Relaxed structures: amorphous Ge11Si6S44Te39

A learned potential made each cell by melting and quenching, and DFT then relaxed it at 0 K.

A cell of the glass, with its volume free (11 Ge, 44 S, 6 Si and 39 Te atoms), relaxed in r2SCAN+rVV10:
100
Lattice="14.5441 0 0 0 14.5441 0 0 0 14.5441" pbc="T T T"
Te 7.814 9.006 0.068
S 13.294 13.703 0.169
S 11.313 9.4 0.446
S 13.682 2.765 0.668
Te 5.025 4.513 0.733
S 8.894 13.075 0.687
S 14.529 9.867 0.92
Te 8.78 5.613 0.989
S 13.41 6.484 0.968
S 3.474 10.114 1.01
Ge 1.823 8.642 1.088
Si 12.98 8.502 1.405
Te 2.929 2.775 1.508
Te 9.769 3.05 1.484
S 6.442 1.095 1.635
Ge 13.429 0.781 1.663
S 5.618 12.422 1.657
Si 7.25 13.678 1.92
Te 4.243 0.058 1.968
S 5.864 7.807 2.197
Si 11.025 10.036 2.467
Si 9.486 12.274 2.587
S 11.453 0.617 2.684
Si 4.179 8.934 2.686
S 11.588 12.071 2.758
S 0.674 0.626 3.008
S 2.385 7.733 3.028
S 8.979 10.209 2.953
S 12.311 8.636 3.443
Te 9.435 6.462 3.492
S 8.292 13.509 3.82
Te 2.914 4.092 3.984
Te 12.758 4.028 4.243
S 4.493 10.312 4.296
S 7.756 4.941 4.482
S 14.518 11.886 4.475
Ge 11.802 1.656 4.644
Ge 0.192 14.077 4.907
Te 4.922 2.581 5.199
S 4.792 6.834 5.393
S 9.766 1.835 5.559
S 7.415 9.171 5.651
S 12.977 0.358 6.036
Ge 5.203 8.968 5.961
S 2.093 14.517 5.957
S 11.449 11.091 6.231
Ge 13.683 11.163 6.408
Te 14.236 3.929 6.538
S 14.515 9.085 6.535
Te 8.675 4.521 6.63
Te 2.82 6.234 6.606
S 10.63 7.558 6.634
Te 2.98 12.368 6.745
Te 7.143 13.863 7.121
Ge 8.504 8.052 7.247
S 3.916 2.167 7.26
Te 9.761 0.069 7.389
Ge 11.058 9.476 7.717
S 4.147 9.617 7.769
S 7.482 6.237 7.978
S 12.337 3.986 8.061
S 13.897 12.557 8.146
Te 3.882 4.838 8.727
Ge 14.341 8.782 8.733
S 9.07 9.703 8.693
S 2.894 12.92 9.083
Te 6.259 2.459 9.17
S 0.054 6.617 9.194
S 6.351 0.055 9.284
Te 5.943 10.839 9.441
S 12.386 9.506 9.505
Te 0.954 2.803 9.603
Ge 0.94 11.97 9.62
Te 12.799 2.229 9.695
S 1.413 9.791 9.849
Te 10.021 12.588 9.969
Te 8.836 3.122 10.193
S 11.151 5.998 10.436
Te 3.687 6.916 10.614
Ge 13.234 6.527 10.99
Te 2.981 0.895 11.107
Te 6.372 7.303 11.161
Te 7.794 11.813 11.485
Te 4.738 10.446 11.933
Te 10.995 14.287 11.904
Te 2.876 3.502 12.01
Te 14.44 12.192 11.98
Te 9.074 8.985 12.126
Te 8.871 1.488 12.357
S 14.186 5.059 12.426
S 13.465 8.278 12.386
S 3.492 12.431 12.496
Te 10.096 6.265 12.618
Te 5.604 3.257 12.905
Te 4.952 14.398 12.853
Te 0.242 0.223 12.995
Si 14.402 6.804 13.618
Te 11.539 2.666 13.942
Te 5.625 7.472 13.941
S 1.926 7.149 13.957

A cell of the glass, with its volume free (11 Ge, 44 S, 6 Si and 39 Te atoms), relaxed in r2SCAN+rVV10:
100
Lattice="14.5056 0 0 0 14.5056 0 0 0 14.5056" pbc="T T T"
Te 12.596 4.803 0.02
Te 10.858 6.94 0.313
S 3.512 7.703 0.561
Te 9.186 1.365 0.698
Te 7.77 13.396 0.652
Te 0.665 0.344 0.765
Te 9.12 4.661 0.818
Te 10.356 11.057 1.196
S 5.187 4.569 1.391
Te 12.574 14.054 1.49
S 3.954 1.371 1.6
S 6.861 7.393 1.654
Si 4.867 6.621 1.828
Te 6.191 9.705 1.896
S 1.527 3.929 1.996
Te 12.252 9.442 2.429
Ge 3.648 3.387 2.537
S 0.598 7.504 2.47
Si 2.619 8.171 2.456
Te 12.623 2.057 2.686
S 2.619 10.321 2.742
Te 2.749 14.405 3.099
Te 9.47 2.044 3.377
Ge 0.649 5.444 3.363
S 6.948 1.7 3.539
S 12.923 5.195 3.634
S 3.928 7.043 3.714
Te 7.829 12.866 3.747
Te 8.572 10.265 3.784
S 13.404 11.18 3.753
S 3.855 3.363 4.739
S 6.821 5.182 4.708
Te 11.072 13.798 4.857
S 4.583 14.238 4.852
Ge 6.073 3.076 5.04
Ge 2.619 10.595 4.996
Te 13.328 0.944 5.279
S 12.165 11.621 5.304
S 1.461 8.766 5.521
S 1.527 12.49 5.489
S 1.139 5.379 5.558
Ge 13.466 5.879 5.717
S 9.623 6.998 5.737
S 4.672 10.461 5.869
S 12.899 8.031 6.063
Ge 8.38 5.26 6.265
S 9.367 3.24 6.361
Ge 3.099 13.866 6.423
Te 8.177 9.941 6.553
S 2.103 1.301 6.98
S 7.769 12.214 7.043
S 6.081 2.217 7.133
S 12.254 4.982 7.348
Ge 11.315 7.027 7.275
Ge 2.099 8.474 7.619
S 13.766 13.945 7.633
Si 7.881 3.063 7.908
S 3.985 7.307 7.937
Ge 4.233 11.053 8.013
Te 9.988 12.836 8.156
S 7.59 5.154 8.348
S 4.174 13.257 8.292
Si 0.623 0.794 8.444
S 2.107 10.517 8.489
S 0.793 7.049 8.743
S 14.217 2.689 9.058
S 3.061 4.14 9.135
S 11.14 8.113 9.169
Te 10.968 2.072 9.271
Si 2.714 6.234 9.27
S 8.519 1.836 9.514
S 5.542 10.007 9.453
Te 9.166 10.841 9.957
Te 13.238 10.821 9.965
Te 12.406 13.484 10.112
S 1.443 0.183 10.339
Te 6.668 11.87 10.712
Te 10.132 6.498 10.867
Ge 0.441 2.038 11.074
Si 3.279 4.339 11.258
S 3.014 6.485 11.38
Te 0.947 10.621 11.549
Te 11.657 3.396 11.678
S 4.079 12.973 11.89
Te 8.375 8.313 12.112
Te 5.149 0.614 12.193
S 5.052 3.8 12.191
Te 6.289 6.098 12.276
S 1.817 3.229 12.385
Te 7.842 14.356 12.38
S 13.206 1.718 12.49
Te 8.471 4.44 12.617
Te 11.3 13.365 12.776
Te 12.888 8.32 12.9
Te 10.355 10.769 12.861
Te 0.05 6.136 12.977
Te 6.455 10.611 13.739
S 1.241 13.105 13.754
Te 3.619 11.954 14.029
Te 14.323 10.427 14.104

A cell of the glass, with its volume free (11 Ge, 44 S, 6 Si and 39 Te atoms), relaxed in r2SCAN+rVV10:
100
Lattice="14.5188 0 0 0 14.5188 0 0 0 14.5188" pbc="T T T"
Te 1.703 2.788 0.025
Te 6.136 14.023 0.13
S 6.409 1.902 0.724
S 9.597 11.089 0.676
Te 1.073 6.66 1.249
Te 6.763 7.867 1.237
S 9.301 3.79 1.316
S 12.871 1.302 1.489
Ge 11.656 11.305 1.511
S 12.549 9.242 1.934
S 0.714 12.884 1.9
Ge 8.129 2.025 2.096
Te 4.552 9.358 2.086
Te 2.981 1.605 2.157
S 9.379 0.2 2.402
S 6.15 13.023 2.418
S 11.696 6.15 2.717
Ge 13.569 14.001 2.657
Te 3.78 12.916 2.841
S 4.428 5.591 2.864
S 11.845 12.663 3.247
S 0.044 3.771 3.259
Te 6.805 6.113 3.346
Si 13.091 2.234 3.393
Si 11.446 8.184 3.365
Te 1.388 10.221 3.456
S 9.359 8.62 3.645
Te 1.577 7.424 3.845
Te 3.72 3.614 4.005
S 7.526 2.32 4.249
S 11.264 3.023 4.237
S 5.518 9.954 4.257
Ge 8.647 0.41 4.502
S 13.759 0.615 4.601
Si 11.517 5.1 4.581
S 7.574 13.076 5.208
S 14.504 3.908 5.321
S 3.621 12.876 5.264
S 12.086 8.36 5.427
Te 14.421 11.393 5.47
S 13.297 5.527 5.743
S 9.742 5.577 5.714
Ge 9.927 7.812 5.668
Te 3.711 9.454 5.907
S 10.669 11.384 5.888
S 10.139 0.339 6.191
Te 3.78 0.615 6.16
S 5.365 4.865 6.54
Si 9.294 12.918 6.463
S 8.857 8.577 7.446
Te 5.481 11.049 7.403
Te 6.231 0.821 7.462
Te 1.73 6.046 7.618
Te 1.29 10.438 7.6
Te 0.83 1.113 7.8
Ge 10.017 10.478 7.799
Te 5.869 6.737 8.046
S 13.193 2.193 8.094
Te 4.801 3.079 8.143
S 8.736 12.214 8.418
S 12.258 13.31 8.509
Te 14.161 7.649 8.552
S 11.571 9.88 9.248
Ge 12.248 0.782 9.502
Te 6.087 9.487 9.604
Te 3.458 6.369 9.755
Te 3.271 12.592 9.868
Te 2.139 2.141 9.996
S 10.264 1.633 10.055
Ge 12.13 11.859 10.221
Te 13.09 5.771 10.326
Te 3.303 9.314 10.329
S 9.136 6.925 10.71
Te 6.095 12.665 10.925
S 14.141 11.738 11.071
Te 0.261 9.196 11.338
S 10.428 12.474 11.536
S 13.07 0.77 11.603
Te 6.207 0.653 11.744
Te 2.342 14.416 11.691
Te 0.788 6.21 11.914
Si 11.198 1.701 11.985
S 5.885 6.532 12.192
S 7.886 3.607 12.301
Ge 8.012 5.81 12.275
Si 9.499 8.231 12.41
S 8.326 9.93 12.38
S 11.484 8.937 12.7
S 11.469 3.668 12.818
Te 3.865 3.241 12.928
Ge 10.703 10.99 13.225
S 9.851 0.878 13.446
Te 5.485 11.031 13.402
Ge 9.53 3.07 13.762
S 9.154 6.718 13.967
Te 1.06 10.018 14.014
Te 3.036 12.124 14.011
Te 2.993 7.839 14.106
S 12.661 11.892 14.171
Te 5.087 5.488 14.256

A cell of the glass, with its volume free (11 Ge, 44 S, 6 Si and 39 Te atoms), relaxed in r2SCAN+rVV10:
100
Lattice="14.582 0 0 0 14.582 0 0 0 14.582" pbc="T T T"
Ge 1.811 8.752 0.498
S 4.027 8.494 0.632
S 8.282 14.106 0.628
Ge 1.218 5.356 0.668
S 4.844 12.026 0.691
Te 11.304 9.365 0.825
S 11.019 2.088 0.876
S 5.173 1.178 1.009
Ge 10.452 4.237 1.139
S 8.283 4.752 1.071
Te 2.058 0.183 1.435
Te 13.954 14.545 1.418
S 0.491 7.292 1.526
S 8.149 10.903 1.54
S 5.194 4.723 1.622
Si 3.901 10.36 1.668
S 1.777 10.599 1.775
Si 6.929 0.415 1.987
S 1.822 4.013 2.335
Si 5.557 2.765 2.396
Ge 6.273 11.743 2.393
S 8.15 7.708 2.908
S 7.515 2.192 2.992
Ge 11.755 2.317 3.03
Si 3.697 4.603 3.134
S 11.383 4.551 3.135
S 11.157 9.845 3.19
S 13.828 1.756 3.319
Ge 8.912 9.762 3.313
S 5.03 10.242 3.478
Te 10.697 13.513 3.607
S 6.522 13.615 3.576
Te 2.616 13.515 4.045
S 4.292 2.791 4.103
S 10.32 1.186 4.385
S 3.821 6.325 4.369
Te 0.115 12.632 4.548
S 8.099 4.736 4.92
S 0.374 5.538 5.034
Ge 8.21 6.888 4.978
S 8.219 10.814 5.176
Te 0.324 9.959 5.893
Ge 2.393 5.656 5.983
Te 11.278 12.234 6.035
Te 13.577 7.167 6.127
S 9.938 7.886 6.086
S 6.652 7.891 6.292
Te 12.028 3.399 6.623
Si 8.334 9.179 6.602
Te 3.867 11.189 6.828
Te 13.349 13.871 6.783
S 3.034 3.683 6.897
Te 7.224 1.883 7.135
Te 6.785 4.593 7.175
Te 14.494 2.519 7.674
Te 4.531 0.872 7.788
S 2.66 6.885 7.833
Te 10.338 0.309 8.125
Te 12.43 5.548 8.224
Te 1.46 10.756 8.24
S 8.422 10.224 8.431
S 11.845 9.289 8.484
Te 5.285 12.839 8.466
Ge 3.405 4.941 8.712
Te 1.627 0.151 8.927
S 5.407 4.803 9.552
Te 9.142 2.246 9.697
Ge 9.912 9.062 9.725
S 9.35 6.903 9.943
S 13.29 9.495 9.917
S 14.221 7.655 9.972
Te 10.743 12.818 9.995
Te 13.462 1.617 10.125
S 2.083 4.261 10.438
Te 11.514 3.501 10.664
Te 5.561 8.197 10.656
S 6.992 14.14 10.773
Te 3.308 14.226 11.18
Ge 7.714 6.99 11.5
Te 7.955 11.931 11.531
Te 14.226 12.802 11.523
Te 3.868 3.019 11.57
S 10.166 10.056 11.62
S 11.703 14.078 11.723
Te 1.741 6.851 11.937
Te 2.3 11.712 11.905
Te 13.679 5.946 12.037
S 7.79 4.82 12.18
S 6.419 0.715 12.371
Te 5.802 10.293 12.419
Te 1.906 1.461 12.854
S 1.132 9.097 12.979
Te 8.436 1.292 13.546
S 8.253 7.773 13.548
Si 8.786 5.741 13.845
S 2.906 5.782 13.779
Te 14.173 3.851 14.024
S 10.934 5.562 13.986
Te 13.955 12.089 14.188
Te 11.213 11.907 14.422

A cell of the glass, with its volume free (11 Ge, 44 S, 6 Si and 39 Te atoms), relaxed in r2SCAN+rVV10:
100
Lattice="14.5152 0 0 0 14.5152 0 0 0 14.5152" pbc="T T T"
S 14.155 12.514 0.018
Ge 1.128 14.106 0.038
Ge 10.571 9.819 0.272
Ge 5.49 3.168 0.385
Si 1.404 9.068 0.38
S 5.757 8.806 0.849
S 14.499 1.319 0.852
S 11.918 4.515 0.948
S 2.446 7.257 0.901
S 6.183 1.135 1.141
S 10.658 7.735 1.059
S 2.79 10.469 1.145
S 13.979 9.09 1.232
Ge 12.957 14.031 1.368
S 2.844 13.855 1.497
Si 3.821 8.678 1.682
S 11.288 11.344 1.767
S 4.75 4.414 2.139
Te 13.233 5.763 2.573
S 8.217 3.332 2.922
Te 0.855 3.872 2.911
Te 10.251 0.371 2.959
S 7.761 6.644 2.978
Ge 6.4 8.377 2.955
Te 6.453 11.941 3.055
Ge 6.659 4.748 3.369
Ge 1.805 13.419 3.44
S 12.031 1.941 3.488
Te 3.465 2.145 3.512
S 14.062 13.364 3.453
S 4.298 8.267 3.724
S 7.614 10.002 3.878
Te 10.951 10.781 4.099
S 2.4 11.405 4.208
Te 8.102 1.164 4.504
Te 11.251 4.98 4.644
Te 1.735 5.818 4.622
S 10.582 7.283 4.775
S 2.454 0.408 4.985
Te 13.616 1.052 5.114
Te 13.486 10.502 5.119
S 5.654 5.04 5.368
Te 5.626 12.975 5.493
Te 5.02 2.797 5.849
S 9.159 4.249 6.14
S 13.676 8.333 6.324
Te 8.114 13.464 6.521
Te 2.071 11.652 6.623
Ge 11.531 7.927 6.687
Te 1.885 4.317 6.983
Te 10.447 1.641 7.153
Te 3.386 7.641 7.156
Te 4.357 10.256 7.193
Te 13.043 2.899 7.267
S 7.88 7.42 7.294
Te 11.717 13.634 7.277
S 10.51 9.817 7.372
Ge 9.234 5.676 7.776
S 11.284 6.427 8.329
Te 4.227 0.505 8.365
Si 8.82 8.981 8.388
S 7.405 10.559 8.604
Te 0.174 5.765 8.673
Te 14.464 0.713 8.787
Te 7.204 2.851 8.817
S 10.667 12.755 9.278
Te 2.252 2.139 9.6
S 8.693 4.573 9.643
Te 2.084 7.547 9.584
Te 5.411 6.405 10.08
S 2.711 11.757 10.124
Te 4.6 13.208 10.386
Te 5.136 3.765 10.539
S 9.146 8.546 10.466
Si 7.685 10.09 10.691
Te 10.924 1.998 10.864
Te 0.708 12.998 11.007
Te 11.674 13.849 11.207
S 8.434 11.948 11.447
Te 14.319 3.484 11.625
S 5.874 9.524 11.683
S 6.8 1.15 12.222
S 1.881 14.51 12.45
S 9.915 5.39 12.558
Te 6.276 7.254 12.563
Te 8.58 3.072 12.766
S 0.977 9.362 12.817
S 13.137 6.798 12.901
S 11.766 10.192 12.929
Te 12.546 1.839 13.162
Te 1.472 4.628 13.421
Te 3.364 2.533 13.524
Si 7.976 12.015 13.528
Ge 13.441 8.872 13.585
S 5.946 12.619 13.869
Si 6.932 0.046 13.975
S 6.962 4.551 14.024
Ge 11.295 6.132 14.052
S 8.927 13.757 14.317
S 8.38 10.125 14.437

A cell of the glass, with its volume free (11 Ge, 44 S, 6 Si and 39 Te atoms), relaxed in r2SCAN+rVV10:
100
Lattice="14.6156 0 0 0 14.6156 0 0 0 14.6156" pbc="T T T"
Te 8.97 5.115 0.042
S 4.921 11.371 0.156
Si 9.314 9.677 0.31
S 4.823 2.964 1.244
S 1.597 10.173 1.185
S 5.012 6.237 1.347
Te 14.129 0.356 1.394
Si 11.849 9.49 1.378
Te 12.228 3.095 1.643
S 12.822 11.358 1.812
Te 10.953 5.584 1.854
S 6.465 14.274 2.048
S 13.42 8.221 2.096
Ge 5.495 12.272 2.117
S 9.955 9.33 2.329
Si 14.447 10.104 2.372
Si 5.37 4.518 2.607
Te 1.332 4.52 2.707
Te 10.245 1.508 2.761
Ge 2.549 10.67 3.147
S 3.493 12.684 3.085
S 7.39 4.444 3.32
S 6.793 10.859 3.283
S 3.815 9.042 3.957
Te 1.158 2.257 4.221
S 0.601 10.654 4.282
Te 7.497 14.176 4.261
Te 10.699 12.331 4.41
S 4.403 4.407 4.516
Te 11.832 0.248 4.717
Te 0.934 6.593 4.673
Ge 5.353 10.363 4.901
Te 13.25 3.173 5.234
Si 6.419 4.314 5.23
Te 11.622 6.752 5.272
Te 5.684 0.749 5.894
Te 9.794 8.758 5.893
Te 10.506 4.454 6.196
S 4.449 11.953 6.199
S 9.155 12.555 6.259
S 6.977 5.98 6.438
S 6.994 2.695 6.467
Te 12.154 10.157 6.453
S 6.46 9.38 6.556
Te 0.483 4.692 6.793
S 3.796 7.122 7.078
Te 1.429 7.823 7.417
Te 0.492 11.656 7.625
Te 1.624 0.673 7.69
Te 13.665 14.051 7.727
Si 5.438 10.837 7.755
Te 12.863 8.063 8.226
Te 10.554 12.827 8.341
S 1.316 2.861 8.479
Ge 6.729 5.415 8.619
Te 12.254 2.194 8.746
S 6.923 12.033 8.696
Te 9.876 0.898 8.876
Te 10.232 6.084 8.857
S 4.901 4.182 9.096
Ge 4.45 7.855 9.054
S 4.041 10.079 9.176
S 8.527 4.437 9.465
S 6.591 7.455 9.548
S 0.433 11.171 10.044
S 9.951 9.339 10.397
Te 12.353 9.858 10.462
S 4.311 13.468 10.545
S 6.924 1.839 10.679
S 3.389 6.83 10.736
Te 1.184 7.759 10.815
Ge 6.269 12.388 10.804
S 10.021 7.411 11.026
Ge 5.306 3.299 11.121
Te 14.249 4.637 11.137
Te 13.68 1.878 11.256
Te 11.493 12.551 11.33
S 3.335 2.282 11.523
S 8.085 13.388 11.605
S 6.241 10.359 11.745
Te 14.249 12.833 11.703
Ge 3.952 0.247 12.249
Te 10.457 4.512 12.407
Ge 7.373 0.679 12.543
S 5.967 4.739 12.722
Te 11.066 1.435 12.89
S 1.47 8.482 13.115
Te 12.964 5.476 13.438
S 2.2 14.102 13.407
S 2.461 4.86 13.48
S 5.544 0.341 13.76
Ge 6.82 10.626 13.873
S 11.205 9.258 13.98
S 8.796 1.308 14.074
Te 12.371 13.753 14.109
Te 1.188 1.582 14.228
Ge 4.496 4.679 14.445
S 7.588 8.569 14.38
Te 1.181 6.56 14.602
S 8.66 11.686 14.574
